Relaxed point defects in YGa2 (P6/mmm)

Each is one defect in a periodic cell, named by the atoms that it adds and removes. Nearby atoms may have rearranged, and its site needn't be the most stable one. Unless it was free, the lattice is the bulk crystal's, which may come from another functional.

Mn in place of one Y atom (Ga32MnY15, net moment 3.6 μB), relaxed in r2SCAN:
48
Lattice="-6.2637 3.6163 -8.2704 2.0879 -10.849 0 4.1758 -21.698 16.5408" pbc="T T T"
Ga -4.171 -4.822 -6.187
Ga -4.173 -2.411 -6.223
Y -2.088 -3.616 -4.135
Y -4.176 -0.001 -4.135
Ga -2.074 -8.446 -2.097
Ga -2.091 -6.034 -2.064
Ga -4.18 -4.828 -2.064
Ga -2.086 -1.209 -2.083
Ga -2.086 -13.262 -2.048
Ga 0.021 -9.655 -1.998
Y -2.115 -10.851 0
Y -0.012 -7.208 0
Y -2.1 -3.638 0
Mn 0 0 0
Ga -2.086 -13.262 2.048
Ga 0.021 -9.655 1.998
Ga -0.002 -4.821 2.048
Ga -0.003 -16.883 2.064
Ga -2.092 -15.677 2.064
Ga 2.083 -13.26 2.083
Ga 0.002 -12.058 2.083
Ga -2.074 -8.446 2.097
Y 0 -14.465 4.135
Y -2.089 -10.85 4.135
Y 2.088 -10.849 4.11
Y 0.001 -7.232 4.135
Ga 0.002 -24.109 6.223
Ga 2.074 -20.484 6.174
Ga -0.002 -16.872 6.187
Ga -2.083 -15.671 6.187
Ga 2.086 -15.669 6.223
Ga 2.092 -13.254 6.206
Ga 0.003 -12.048 6.206
Ga -0.021 -19.275 6.273
Y 0.012 -21.722 8.27
Y 2.115 -18.08 8.27
Y 0.012 -14.444 8.27
Y 2.088 -10.849 8.27
Ga 4.18 -24.103 10.335
Ga 2.091 -22.897 10.335
Ga -0.021 -19.275 10.268
Ga 2.086 -15.669 10.318
Ga 2.086 -27.721 10.354
Ga 2.074 -20.484 10.367
Y 4.176 -21.698 12.43
Y 2.089 -18.081 12.406
Ga 4.173 -26.519 14.493
Ga 4.171 -24.109 14.458
